Relaxed structures from a DFT study of N at the (10-13)[1-210] symmetric tilt grain boundary in hcp Ru

They can include metastable forms and reference structures, such as a clean host or a free molecule. Learned potentials proposed many of the starting structures, and made any amorphous part.

A periodic cell (NRu131), relaxed in r2SCAN with the first 18 atoms held:
132
Lattice="8.1123 0 0 4.0562 8.2173 0 0 0 26.9493" pbc="T T T"
Ru 2.028 3.546 0
Ru 4.732 3.546 0
Ru 7.436 3.546 0
Ru 4.732 7.315 0
Ru 7.436 7.315 0
Ru 10.14 7.315 0
Ru 2.028 1.068 1.256
Ru 4.732 1.068 1.256
Ru 7.436 1.068 1.256
Ru 3.38 5.482 1.331
Ru 6.084 5.482 1.331
Ru 8.788 5.482 1.331
Ru 3.38 5.482 25.618
Ru 6.084 5.482 25.618
Ru 8.788 5.482 25.618
Ru 2.028 1.068 25.694
Ru 4.732 1.068 25.694
Ru 7.436 1.068 25.694
Ru 3.378 3.078 2.324
Ru 6.082 3.078 2.324
Ru 8.787 3.078 2.325
Ru 4.732 7.536 2.618
Ru 7.436 7.536 2.618
Ru 10.141 7.534 2.619
Ru 4.731 5.095 3.574
Ru 7.436 5.095 3.575
Ru 10.14 5.097 3.571
Ru 2.029 1.34 3.84
Ru 4.733 1.34 3.839
Ru 7.437 1.34 3.84
Ru 6.084 7.098 4.817
Ru 8.788 7.1 4.815
Ru 11.491 7.1 4.815
Ru 3.381 3.334 5
Ru 6.085 3.334 5.001
Ru 8.789 3.334 5
Ru 0.674 0.888 6.032
Ru 3.382 0.887 6.032
Ru 6.084 0.89 6.031
Ru 4.733 5.325 6.224
Ru 7.437 5.325 6.225
Ru 10.141 5.321 6.235
Ru 2.028 2.888 7.24
Ru 4.733 2.879 7.257
Ru 7.437 2.879 7.257
Ru 6.085 7.326 7.43
Ru 8.791 7.323 7.438
Ru 11.492 7.323 7.438
Ru 3.38 4.881 8.471
Ru 6.085 4.881 8.466
Ru 8.788 4.882 8.47
Ru 0.684 1.11 8.657
Ru 3.376 1.11 8.657
Ru 6.086 1.104 8.659
Ru 4.725 6.864 9.63
Ru 7.444 6.864 9.63
Ru 10.141 6.868 9.638
Ru 2.029 3.116 9.903
Ru 4.73 3.128 9.901
Ru 7.44 3.128 9.9
Ru 2.03 0.727 10.859
Ru 4.734 0.692 10.852
Ru 7.436 0.692 10.852
Ru 6.086 5.119 11.136
Ru 3.385 5.112 11.157
Ru 8.786 5.113 11.158
Ru 3.345 2.702 12.149
Ru 6.084 2.747 12.145
Ru 8.823 2.702 12.149
Ru 10.142 7.148 12.216
Ru 4.689 7.156 12.172
Ru 7.483 7.155 12.173
Ru 4.814 0.887 13.475
Ru 7.359 0.888 13.475
Ru 4.721 4.647 13.475
Ru 7.444 4.647 13.475
Ru 10.139 4.647 13.475
N 6.086 7.549 13.474
Ru 10.141 7.149 14.733
Ru 3.346 2.7 14.801
Ru 6.085 2.746 14.805
Ru 8.824 2.701 14.801
Ru 4.688 7.156 14.778
Ru 7.482 7.156 14.778
Ru 3.386 5.112 15.791
Ru 6.086 5.119 15.813
Ru 8.786 5.113 15.791
Ru 2.029 0.726 16.09
Ru 4.734 0.692 16.098
Ru 7.436 0.691 16.098
Ru 2.029 3.116 17.047
Ru 4.73 3.127 17.05
Ru 7.44 3.127 17.049
Ru 4.725 6.863 17.32
Ru 7.444 6.863 17.32
Ru 10.141 6.867 17.312
Ru 0.682 1.11 18.293
Ru 3.376 1.11 18.293
Ru 6.085 1.105 18.291
Ru 3.38 4.881 18.479
Ru 6.084 4.881 18.484
Ru 8.788 4.882 18.479
Ru 6.085 7.327 19.519
Ru 8.791 7.324 19.511
Ru 11.492 7.324 19.511
Ru 2.028 2.889 19.71
Ru 4.732 2.879 19.692
Ru 7.438 2.879 19.693
Ru 4.733 5.326 20.725
Ru 7.437 5.327 20.724
Ru 10.141 5.322 20.715
Ru 0.674 0.887 20.918
Ru 3.381 0.887 20.919
Ru 6.084 0.89 20.92
Ru 3.381 3.334 21.949
Ru 6.085 3.334 21.947
Ru 8.789 3.334 21.949
Ru 6.084 7.097 22.134
Ru 8.789 7.1 22.135
Ru 11.491 7.1 22.134
Ru 2.028 1.34 23.11
Ru 4.732 1.341 23.111
Ru 7.437 1.341 23.11
Ru 4.732 5.095 23.375
Ru 7.436 5.095 23.375
Ru 10.14 5.097 23.379
Ru 4.732 7.536 24.332
Ru 7.436 7.536 24.332
Ru 10.14 7.535 24.331
Ru 3.378 3.079 24.626
Ru 6.083 3.079 24.625
Ru 8.787 3.079 24.625

A slab (NRu132), relaxed in r2SCAN with the first 18 atoms held:
133
Lattice="8.1123 0 0 4.0562 8.2173 0 0 0 38.53" pbc="T T F"
Ru 3.381 5.483 18.54
Ru 6.085 5.483 18.54
Ru 8.789 5.483 18.54
Ru 2.029 1.065 18.611
Ru 4.733 1.065 18.611
Ru 7.437 1.065 18.611
Ru 2.029 3.547 19.868
Ru 4.733 3.547 19.868
Ru 7.437 3.547 19.868
Ru 4.733 7.319 19.875
Ru 7.437 7.319 19.875
Ru 10.141 7.319 19.875
Ru 2.029 1.07 21.126
Ru 4.733 1.07 21.126
Ru 7.437 1.07 21.126
Ru 3.381 5.483 21.204
Ru 6.085 5.483 21.204
Ru 8.789 5.483 21.204
Ru 2.033 0.896 6.493
Ru 4.737 0.896 6.493
Ru 7.441 0.896 6.493
Ru 4.734 4.678 6.702
Ru 7.439 4.678 6.702
Ru 10.143 4.678 6.702
Ru 4.735 7.172 7.528
Ru 7.439 7.172 7.527
Ru 10.143 7.172 7.527
Ru 3.384 2.721 7.715
Ru 6.088 2.721 7.715
Ru 8.792 2.721 7.715
Ru 3.383 5.124 8.794
Ru 6.087 5.124 8.794
Ru 8.791 5.124 8.794
Ru 2.031 0.652 8.986
Ru 4.735 0.652 8.985
Ru 7.439 0.652 8.985
Ru 2.03 3.12 9.994
Ru 4.734 3.119 9.994
Ru 7.438 3.12 9.994
Ru 4.735 6.898 10.19
Ru 7.439 6.898 10.19
Ru 10.143 6.898 10.19
Ru 0.679 1.118 11.207
Ru 3.383 1.118 11.206
Ru 6.087 1.118 11.206
Ru 3.382 4.875 11.406
Ru 6.086 4.875 11.406
Ru 8.79 4.875 11.406
Ru 6.087 7.314 12.406
Ru 8.791 7.314 12.406
Ru 11.495 7.314 12.406
Ru 2.029 2.89 12.632
Ru 4.734 2.89 12.631
Ru 7.438 2.89 12.632
Ru 4.734 5.337 13.649
Ru 7.438 5.337 13.649
Ru 10.142 5.337 13.649
Ru 0.678 0.89 13.834
Ru 3.382 0.89 13.834
Ru 6.086 0.89 13.834
Ru 3.382 3.334 14.868
Ru 6.086 3.334 14.868
Ru 8.79 3.334 14.869
Ru 6.085 7.103 15.046
Ru 8.789 7.103 15.046
Ru 11.493 7.103 15.046
Ru 2.03 1.337 16.025
Ru 4.734 1.336 16.025
Ru 7.438 1.337 16.025
Ru 4.733 5.094 16.296
Ru 7.437 5.095 16.297
Ru 10.141 5.095 16.297
Ru 4.733 7.535 17.25
Ru 7.437 7.535 17.25
Ru 10.141 7.536 17.25
Ru 3.38 3.081 17.549
Ru 6.084 3.081 17.55
Ru 8.788 3.081 17.549
Ru 3.38 3.079 22.2
Ru 6.083 3.079 22.2
Ru 8.788 3.078 22.201
Ru 4.733 7.539 22.492
Ru 7.437 7.537 22.492
Ru 10.142 7.538 22.492
Ru 4.733 5.105 23.442
Ru 7.436 5.103 23.448
Ru 10.141 5.103 23.448
Ru 2.029 1.346 23.71
Ru 4.733 1.349 23.707
Ru 7.437 1.346 23.71
Ru 6.085 7.109 24.687
Ru 8.79 7.109 24.685
Ru 11.495 7.109 24.687
Ru 3.381 3.341 24.876
Ru 6.087 3.341 24.876
Ru 8.79 3.345 24.87
Ru 0.677 0.885 25.907
Ru 3.38 0.886 25.907
Ru 6.086 0.886 25.906
Ru 4.734 5.323 26.108
Ru 7.44 5.327 26.107
Ru 10.14 5.327 26.107
Ru 2.027 2.883 27.12
Ru 4.733 2.886 27.113
Ru 7.439 2.883 27.12
Ru 6.086 7.33 27.327
Ru 8.79 7.346 27.311
Ru 11.494 7.331 27.327
Ru 3.384 4.896 28.34
Ru 6.084 4.896 28.34
Ru 8.79 4.897 28.349
Ru 0.678 1.12 28.535
Ru 3.378 1.113 28.542
Ru 6.09 1.113 28.542
Ru 4.734 6.875 29.536
Ru 7.438 6.883 29.56
Ru 10.142 6.882 29.561
Ru 2.025 3.128 29.732
Ru 4.734 3.126 29.732
Ru 7.442 3.128 29.732
Ru 2.032 0.721 30.811
Ru 4.735 0.746 30.751
Ru 7.44 0.721 30.811
Ru 8.789 5.121 30.94
Ru 3.392 5.16 30.987
Ru 6.075 5.16 30.987
Ru 3.379 2.681 31.829
Ru 6.088 2.679 31.829
Ru 8.79 2.665 31.838
Ru 4.734 7.105 32.032
Ru 7.38 7.092 32.121
Ru 10.202 7.093 32.122
N 8.79 7.051 33.265

A slab (NRu132), relaxed in r2SCAN with the first 18 atoms held:
133
Lattice="8.1123 0 0 4.0562 8.2173 0 0 0 38.53" pbc="T T F"
Ru 3.381 5.483 18.54
Ru 6.085 5.483 18.54
Ru 8.789 5.483 18.54
Ru 2.029 1.065 18.611
Ru 4.733 1.065 18.611
Ru 7.437 1.065 18.611
Ru 2.029 3.547 19.868
Ru 4.733 3.547 19.868
Ru 7.437 3.547 19.868
Ru 4.733 7.319 19.875
Ru 7.437 7.319 19.875
Ru 10.141 7.319 19.875
Ru 2.029 1.07 21.126
Ru 4.733 1.07 21.126
Ru 7.437 1.07 21.126
Ru 3.381 5.483 21.204
Ru 6.085 5.483 21.204
Ru 8.789 5.483 21.204
Ru 2.031 0.902 6.493
Ru 4.735 0.902 6.493
Ru 7.439 0.902 6.493
Ru 4.733 4.685 6.702
Ru 7.437 4.685 6.702
Ru 10.141 4.685 6.702
Ru 4.734 7.178 7.527
Ru 7.438 7.178 7.527
Ru 10.142 7.178 7.527
Ru 3.383 2.728 7.715
Ru 6.087 2.728 7.715
Ru 8.791 2.728 7.715
Ru 3.382 5.129 8.794
Ru 6.086 5.129 8.794
Ru 8.79 5.129 8.794
Ru 2.03 0.658 8.986
Ru 4.734 0.658 8.986
Ru 7.438 0.658 8.986
Ru 2.029 3.125 9.993
Ru 4.733 3.125 9.994
Ru 7.437 3.125 9.994
Ru 4.734 6.903 10.19
Ru 7.438 6.903 10.19
Ru 10.142 6.903 10.19
Ru 0.678 1.123 11.206
Ru 3.382 1.123 11.206
Ru 6.086 1.123 11.206
Ru 3.381 4.88 11.407
Ru 6.085 4.879 11.407
Ru 8.789 4.88 11.406
Ru 6.085 7.318 12.406
Ru 8.79 7.318 12.406
Ru 11.494 7.318 12.406
Ru 2.028 2.894 12.632
Ru 4.732 2.894 12.632
Ru 7.437 2.894 12.632
Ru 4.733 5.34 13.649
Ru 7.438 5.34 13.649
Ru 10.142 5.34 13.649
Ru 0.677 0.893 13.834
Ru 3.381 0.893 13.834
Ru 6.085 0.893 13.834
Ru 3.381 3.337 14.869
Ru 6.085 3.337 14.869
Ru 8.79 3.337 14.869
Ru 6.084 7.106 15.046
Ru 8.788 7.106 15.046
Ru 11.493 7.106 15.046
Ru 2.029 1.339 16.025
Ru 4.733 1.339 16.024
Ru 7.437 1.338 16.024
Ru 4.732 5.096 16.296
Ru 7.437 5.096 16.297
Ru 10.141 5.097 16.297
Ru 10.141 7.537 17.25
Ru 4.733 7.536 17.25
Ru 7.437 7.536 17.25
Ru 3.38 3.082 17.549
Ru 6.084 3.082 17.55
Ru 8.787 3.082 17.549
Ru 3.378 3.081 22.201
Ru 6.083 3.082 22.199
Ru 8.788 3.081 22.2
Ru 4.732 7.541 22.493
Ru 7.437 7.541 22.493
Ru 10.141 7.545 22.487
Ru 4.731 5.109 23.441
Ru 7.437 5.109 23.441
Ru 10.14 5.105 23.448
Ru 2.028 1.347 23.711
Ru 4.732 1.347 23.71
Ru 7.436 1.347 23.71
Ru 6.084 7.115 24.688
Ru 8.787 7.11 24.695
Ru 11.494 7.11 24.695
Ru 3.381 3.344 24.873
Ru 8.788 3.344 24.873
Ru 6.085 3.351 24.862
Ru 0.675 0.896 25.911
Ru 3.379 0.896 25.911
Ru 6.083 0.894 25.906
Ru 4.735 5.332 26.108
Ru 7.433 5.332 26.107
Ru 10.14 5.342 26.095
Ru 2.027 2.892 27.112
Ru 4.727 2.897 27.091
Ru 7.44 2.896 27.091
Ru 6.084 7.344 27.324
Ru 8.785 7.335 27.33
Ru 11.497 7.335 27.33
Ru 3.382 4.895 28.331
Ru 6.084 4.904 28.336
Ru 8.786 4.895 28.331
Ru 6.083 1.132 28.528
Ru 0.689 1.119 28.568
Ru 3.366 1.119 28.568
Ru 10.141 6.908 29.547
Ru 4.74 6.886 29.554
Ru 7.428 6.886 29.554
Ru 4.75 3.125 29.716
Ru 7.42 3.124 29.716
Ru 2.028 3.153 29.713
Ru 2.027 0.706 30.834
Ru 4.767 0.693 30.781
Ru 7.399 0.691 30.782
Ru 3.393 5.196 30.993
Ru 6.084 5.162 30.994
Ru 8.775 5.198 30.991
Ru 6.083 2.624 31.835
Ru 3.473 2.827 31.902
Ru 8.694 2.83 31.903
Ru 4.711 7.076 32.057
Ru 7.459 7.075 32.057
Ru 10.141 7.089 32.059
N 2.024 1.769 32.5

A slab (NRu132), relaxed in r2SCAN with the first 18 atoms held:
133
Lattice="8.1123 0 0 4.0562 8.2173 0 0 0 38.53" pbc="T T F"
Ru 3.381 5.483 18.54
Ru 6.085 5.483 18.54
Ru 8.789 5.483 18.54
Ru 2.029 1.065 18.611
Ru 4.733 1.065 18.611
Ru 7.437 1.065 18.611
Ru 2.029 3.547 19.868
Ru 4.733 3.547 19.868
Ru 7.437 3.547 19.868
Ru 4.733 7.319 19.875
Ru 7.437 7.319 19.875
Ru 10.141 7.319 19.875
Ru 2.029 1.07 21.126
Ru 4.733 1.07 21.126
Ru 7.437 1.07 21.126
Ru 3.381 5.483 21.204
Ru 6.085 5.483 21.204
Ru 8.789 5.483 21.204
Ru 2.036 0.898 6.493
Ru 4.74 0.897 6.493
Ru 7.444 0.898 6.493
Ru 4.738 4.68 6.702
Ru 7.442 4.68 6.702
Ru 10.146 4.68 6.702
Ru 4.739 7.173 7.527
Ru 7.443 7.173 7.527
Ru 10.147 7.173 7.527
Ru 3.388 2.723 7.715
Ru 6.092 2.723 7.715
Ru 8.796 2.723 7.715
Ru 3.386 5.125 8.794
Ru 6.09 5.125 8.794
Ru 8.795 5.125 8.794
Ru 2.034 0.654 8.985
Ru 4.738 0.654 8.985
Ru 7.442 0.654 8.985
Ru 2.033 3.121 9.993
Ru 4.737 3.121 9.993
Ru 7.441 3.121 9.993
Ru 4.738 6.9 10.19
Ru 7.442 6.9 10.19
Ru 10.146 6.9 10.19
Ru 0.682 1.12 11.206
Ru 3.386 1.12 11.206
Ru 6.09 1.12 11.206
Ru 3.385 4.876 11.406
Ru 6.089 4.876 11.406
Ru 8.793 4.876 11.406
Ru 6.089 7.316 12.406
Ru 8.793 7.316 12.406
Ru 11.497 7.316 12.406
Ru 2.032 2.892 12.631
Ru 4.736 2.892 12.631
Ru 7.44 2.892 12.631
Ru 4.736 5.338 13.649
Ru 7.44 5.338 13.649
Ru 10.144 5.338 13.649
Ru 0.68 0.891 13.834
Ru 3.384 0.891 13.834
Ru 6.088 0.891 13.834
Ru 3.384 3.335 14.868
Ru 6.088 3.335 14.868
Ru 8.792 3.335 14.869
Ru 6.086 7.104 15.046
Ru 8.79 7.104 15.046
Ru 11.495 7.104 15.046
Ru 2.031 1.337 16.025
Ru 4.735 1.337 16.024
Ru 7.439 1.337 16.024
Ru 4.734 5.095 16.297
Ru 7.438 5.095 16.297
Ru 10.142 5.095 16.297
Ru 7.438 7.536 17.25
Ru 10.142 7.536 17.25
Ru 4.734 7.536 17.25
Ru 3.38 3.081 17.549
Ru 6.085 3.081 17.549
Ru 8.789 3.081 17.549
Ru 3.38 3.08 22.198
Ru 6.084 3.08 22.198
Ru 8.788 3.079 22.2
Ru 4.733 7.54 22.493
Ru 7.438 7.54 22.491
Ru 10.142 7.54 22.491
Ru 4.733 5.106 23.442
Ru 7.437 5.105 23.446
Ru 10.141 5.105 23.446
Ru 2.029 1.347 23.709
Ru 4.734 1.348 23.711
Ru 7.438 1.347 23.71
Ru 6.086 7.109 24.689
Ru 8.79 7.115 24.685
Ru 11.494 7.109 24.689
Ru 3.381 3.346 24.869
Ru 6.088 3.346 24.869
Ru 8.79 3.345 24.872
Ru 0.677 0.888 25.906
Ru 3.382 0.891 25.91
Ru 6.085 0.89 25.909
Ru 4.734 5.326 26.101
Ru 7.442 5.329 26.104
Ru 10.139 5.329 26.104
Ru 2.032 2.887 27.121
Ru 4.733 2.879 27.112
Ru 7.436 2.886 27.121
Ru 6.087 7.335 27.322
Ru 8.791 7.332 27.334
Ru 11.495 7.335 27.322
Ru 3.382 4.896 28.333
Ru 6.087 4.896 28.332
Ru 8.791 4.905 28.339
Ru 0.678 1.129 28.535
Ru 3.376 1.112 28.55
Ru 6.092 1.113 28.55
Ru 4.735 6.891 29.526
Ru 7.44 6.877 29.535
Ru 10.142 6.878 29.536
Ru 2.023 3.147 29.737
Ru 4.735 3.124 29.721
Ru 7.447 3.147 29.737
Ru 2.022 0.746 30.808
Ru 4.736 0.738 30.772
Ru 7.45 0.745 30.808
Ru 3.419 5.163 30.957
Ru 6.05 5.162 30.957
Ru 8.791 5.135 31.119
Ru 3.391 2.687 31.823
Ru 6.078 2.684 31.823
Ru 8.791 2.679 31.85
Ru 4.736 7.117 32.02
Ru 7.366 7.064 32.08
Ru 10.219 7.063 32.081
N 8.791 6.25 32.975
